Relaxed structures from a DFT study of atomic H adsorbed on α-quartz SiO2(10-10) with 7.6 vicinal silanols per nm²

They can include metastable forms and reference structures, such as a clean host or a free molecule. Learned potentials proposed many of the starting structures, and made any amorphous part.

A slab (H21O70Si30, net moment 1 μB), relaxed in r2SCAN+rVV10 with the first 50 atoms held:
121
Lattice="11.1211 0 0 0.9374 11.7659 0 0 0 26" pbc="T T F"
O 2.27 1.44 5
O 9.13 3.794 5
O 4.869 6.147 5
O 11.729 8.5 5
O 7.468 10.853 5
H 1.326 1.627 5.058
H 8.186 3.98 5.058
H 3.925 6.333 5.058
H 10.785 8.686 5.058
H 6.524 11.04 5.058
H 9.507 0.821 5.15
H 5.245 3.174 5.15
H 0.985 5.527 5.15
H 7.845 7.88 5.15
H 3.584 10.234 5.15
O 10.154 1.363 5.607
O 5.894 3.716 5.607
O 1.633 6.069 5.607
O 8.493 8.422 5.607
O 4.232 10.776 5.607
Si 2.844 0.477 6.166
Si 9.704 2.83 6.166
Si 5.443 5.183 6.166
Si 1.182 7.536 6.166
Si 8.042 9.889 6.166
O 4.239 1.069 6.729
O 11.099 3.422 6.729
O 6.838 5.776 6.729
O 2.577 8.129 6.729
O 9.437 10.482 6.729
O 1.736 0.404 7.335
O 8.596 2.757 7.335
O 4.335 5.111 7.335
O 11.195 7.464 7.335
O 6.935 9.817 7.335
O 6.589 1.14 7.897
O 2.328 3.493 7.897
O 9.188 5.846 7.897
O 4.928 8.199 7.897
O 11.788 10.553 7.897
Si 5.005 1.33 8.123
Si 0.744 3.684 8.123
Si 7.604 6.037 8.123
Si 3.343 8.39 8.123
Si 10.203 10.743 8.123
Si 8.002 1.723 8.425
Si 3.741 4.076 8.425
Si 10.601 6.429 8.425
Si 6.34 8.782 8.425
Si 2.079 11.135 8.425
O 9.005 0.482 8.652
O 4.744 2.836 8.651
O 0.483 5.189 8.652
O 7.343 7.542 8.652
O 3.082 9.895 8.652
O 4.449 0.283 9.22
O 11.308 2.636 9.217
O 7.048 4.989 9.218
O 2.788 7.343 9.218
O 9.646 9.695 9.217
O 0.942 0.155 9.817
O 7.802 2.508 9.817
O 3.542 4.861 9.817
O 10.4 7.214 9.817
O 6.139 9.568 9.817
Si 0.601 1.623 10.401
Si 7.462 3.977 10.402
Si 3.2 6.329 10.402
Si 10.057 8.682 10.401
Si 5.799 11.036 10.403
O 1.921 2.198 11.141
O 8.783 4.55 11.143
O 4.52 6.902 11.145
O 11.377 9.256 11.144
O 7.121 11.607 11.145
O 10.461 1.498 11.399
O 6.201 3.853 11.401
O 1.937 6.204 11.399
O 8.795 8.556 11.398
O 4.539 10.912 11.403
O 4.274 2.295 12.379
O 11.135 4.646 12.389
O 6.872 6.999 12.391
O 2.611 9.349 12.38
O 9.474 11.706 12.385
Si 6.95 0.195 12.52
Si 2.688 2.549 12.518
Si 9.548 4.901 12.521
Si 5.285 7.254 12.523
Si 1.025 9.606 12.519
Si 9.99 0.61 12.671
Si 5.727 2.963 12.67
Si 1.467 5.317 12.672
Si 8.325 7.67 12.672
Si 4.062 10.022 12.672
O 6.767 1.751 12.89
O 2.506 4.103 12.892
O 9.364 6.456 12.892
O 5.101 8.809 12.895
O 11.965 11.162 12.892
O 2.132 1.597 13.726
O 8.993 3.949 13.729
O 4.73 6.301 13.731
O 11.592 8.655 13.729
O 7.336 11.009 13.73
H 2.817 0.025 14.018
O 10.119 1.501 14.012
H 1.2 1.663 13.988
H 9.686 2.38 14.016
O 5.856 3.856 14.011
H 8.06 4.012 13.989
H 5.423 4.734 14.016
O 1.598 6.209 14.011
H 3.797 6.365 13.992
H 1.166 7.088 14.017
O 8.458 8.562 14.011
H 10.66 8.719 13.99
H 8.025 9.441 14.018
O 4.179 10.909 14.016
H 6.41 11.091 14.008
H 4.798 1.405 15.231

A slab (H21O70Si30, net moment 1 μB), relaxed in r2SCAN+rVV10 with the first 50 atoms held:
121
Lattice="11.1211 0 0 0.9374 11.7659 0 0 0 26" pbc="T T F"
O 2.27 1.44 5
O 9.13 3.794 5
O 4.869 6.147 5
O 11.729 8.5 5
O 7.468 10.853 5
H 1.326 1.627 5.058
H 8.186 3.98 5.058
H 3.925 6.333 5.058
H 10.785 8.686 5.058
H 6.524 11.04 5.058
H 9.507 0.821 5.15
H 5.245 3.174 5.15
H 0.985 5.527 5.15
H 7.845 7.88 5.15
H 3.584 10.234 5.15
O 10.154 1.363 5.607
O 5.894 3.716 5.607
O 1.633 6.069 5.607
O 8.493 8.422 5.607
O 4.232 10.776 5.607
Si 2.844 0.477 6.166
Si 9.704 2.83 6.166
Si 5.443 5.183 6.166
Si 1.182 7.536 6.166
Si 8.042 9.889 6.166
O 4.239 1.069 6.729
O 11.099 3.422 6.729
O 6.838 5.776 6.729
O 2.577 8.129 6.729
O 9.437 10.482 6.729
O 1.736 0.404 7.335
O 8.596 2.757 7.335
O 4.335 5.111 7.335
O 11.195 7.464 7.335
O 6.935 9.817 7.335
O 6.589 1.14 7.897
O 2.328 3.493 7.897
O 9.188 5.846 7.897
O 4.928 8.199 7.897
O 11.788 10.553 7.897
Si 5.005 1.33 8.123
Si 0.744 3.684 8.123
Si 7.604 6.037 8.123
Si 3.343 8.39 8.123
Si 10.203 10.743 8.123
Si 8.002 1.723 8.425
Si 3.741 4.076 8.425
Si 10.601 6.429 8.425
Si 6.34 8.782 8.425
Si 2.079 11.135 8.425
O 9.005 0.482 8.652
O 4.744 2.836 8.651
O 0.483 5.189 8.651
O 7.344 7.542 8.652
O 3.082 9.895 8.652
O 4.449 0.283 9.219
O 11.308 2.637 9.219
O 7.047 4.99 9.219
O 2.787 7.343 9.218
O 9.648 9.696 9.219
O 0.942 0.155 9.817
O 7.801 2.508 9.817
O 3.541 4.862 9.817
O 10.401 7.215 9.817
O 6.14 9.568 9.817
Si 0.598 1.623 10.402
Si 7.459 3.976 10.402
Si 3.198 6.329 10.402
Si 10.059 8.682 10.402
Si 5.798 11.035 10.402
O 1.918 2.196 11.147
O 8.78 4.549 11.143
O 4.517 6.904 11.146
O 11.379 9.255 11.147
O 7.118 11.608 11.145
O 10.457 1.496 11.399
O 6.198 3.85 11.401
O 1.935 6.204 11.399
O 8.796 8.558 11.399
O 4.536 10.908 11.4
O 4.271 2.292 12.387
O 11.133 4.644 12.386
O 6.871 7.003 12.383
O 2.61 9.353 12.392
O 9.47 11.705 12.39
Si 6.946 0.193 12.523
Si 2.685 2.548 12.523
Si 9.547 4.9 12.52
Si 5.284 7.255 12.522
Si 1.023 9.608 12.524
Si 9.986 0.611 12.673
Si 5.724 2.962 12.673
Si 1.464 5.316 12.671
Si 8.325 7.67 12.67
Si 4.063 10.023 12.674
O 6.763 1.749 12.895
O 2.503 4.104 12.894
O 9.366 6.457 12.888
O 5.1 8.809 12.898
O 11.962 11.164 12.895
O 2.13 1.598 13.733
O 8.992 3.95 13.728
O 4.731 6.302 13.731
O 11.588 8.658 13.733
O 7.328 11.007 13.731
H 2.824 0.03 14.018
O 10.115 1.503 14.012
H 1.198 1.662 13.993
H 9.682 2.382 14.018
O 5.849 3.851 14.015
H 8.063 4.027 14
H 5.423 4.732 14.021
O 1.59 6.209 14.011
H 3.799 6.367 13.993
H 1.157 7.088 14.016
O 8.458 8.562 14.01
H 10.655 8.722 13.992
H 8.023 9.44 14.017
O 4.194 10.917 14.012
H 6.395 11.071 13.991
H 7.413 6.11 15.219

A slab (H21O70Si30, net moment 1 μB), relaxed in r2SCAN+rVV10 with the first 50 atoms held:
121
Lattice="11.1211 0 0 0.9374 11.7659 0 0 0 26" pbc="T T F"
O 2.27 1.44 5
O 9.13 3.79 5
O 4.87 6.15 5
O 11.73 8.5 5
O 7.47 10.85 5
H 1.33 1.63 5.06
H 8.19 3.98 5.06
H 3.92 6.33 5.06
H 10.78 8.69 5.06
H 6.52 11.04 5.06
H 9.51 0.82 5.15
H 5.24 3.17 5.15
H 0.98 5.53 5.15
H 7.84 7.88 5.15
H 3.58 10.23 5.15
O 10.15 1.36 5.61
O 5.89 3.72 5.61
O 1.63 6.07 5.61
O 8.49 8.42 5.61
O 4.23 10.78 5.61
Si 2.84 0.48 6.17
Si 9.7 2.83 6.17
Si 5.44 5.18 6.17
Si 1.18 7.54 6.17
Si 8.04 9.89 6.17
O 4.24 1.07 6.73
O 11.1 3.42 6.73
O 6.84 5.78 6.73
O 2.58 8.13 6.73
O 9.44 10.48 6.73
O 1.74 0.4 7.34
O 8.6 2.76 7.34
O 4.34 5.11 7.34
O 11.2 7.46 7.34
O 6.94 9.82 7.34
O 6.59 1.14 7.9
O 2.33 3.49 7.9
O 9.19 5.85 7.9
O 4.93 8.2 7.9
O 11.79 10.55 7.9
Si 5 1.33 8.12
Si 0.74 3.68 8.12
Si 7.6 6.04 8.12
Si 3.34 8.39 8.12
Si 10.2 10.74 8.12
Si 8 1.72 8.43
Si 3.74 4.08 8.43
Si 10.6 6.43 8.43
Si 6.34 8.78 8.43
Si 2.08 11.14 8.43
O 9.003 0.479 8.653
O 4.741 2.836 8.652
O 0.479 5.185 8.652
O 7.344 7.542 8.657
O 3.081 9.895 8.652
O 4.446 0.281 9.215
O 11.306 2.632 9.215
O 7.044 4.988 9.213
O 2.785 7.342 9.216
O 9.643 9.692 9.214
O 0.944 0.158 9.822
O 7.802 2.509 9.82
O 3.54 4.865 9.822
O 10.405 7.216 9.822
O 6.141 9.568 9.821
Si 0.598 1.626 10.404
Si 7.456 3.978 10.399
Si 3.198 6.334 10.404
Si 10.059 8.685 10.401
Si 5.798 11.037 10.401
O 1.918 2.203 11.145
O 8.775 4.556 11.14
O 4.52 6.909 11.142
O 11.378 9.265 11.14
O 7.119 11.613 11.14
O 10.457 1.501 11.4
O 6.194 3.853 11.396
O 1.939 6.211 11.405
O 8.798 8.561 11.4
O 4.537 10.915 11.4
O 4.27 2.299 12.39
O 11.13 4.647 12.376
O 6.872 7.005 12.385
O 2.61 9.359 12.38
O 9.47 11.71 12.389
Si 6.946 0.198 12.519
Si 2.683 2.553 12.523
Si 9.544 4.904 12.516
Si 5.286 7.26 12.52
Si 1.023 9.613 12.518
Si 9.986 0.615 12.673
Si 5.724 2.968 12.67
Si 1.459 5.32 12.672
Si 8.326 7.673 12.671
Si 4.062 10.027 12.671
O 6.762 1.753 12.891
O 2.498 4.107 12.897
O 9.363 6.458 12.892
O 5.102 8.815 12.893
O 11.962 11.167 12.894
O 2.127 1.599 13.73
O 8.99 3.951 13.724
O 4.733 6.306 13.727
O 11.585 8.661 13.724
O 7.327 11.012 13.726
H 2.819 0.034 14.015
O 10.117 1.507 14.012
H 1.195 1.663 13.99
H 9.685 2.386 14.016
O 5.859 3.86 14.009
H 8.057 4.015 13.985
H 5.426 4.739 14.016
O 1.571 6.206 14.016
H 3.808 6.387 14.006
H 1.147 7.089 14.017
O 8.456 8.565 14.011
H 10.653 8.728 13.986
H 8.023 9.444 14.016
O 4.191 10.921 14.01
H 6.394 11.076 13.987
H 3.147 8.467 15.228
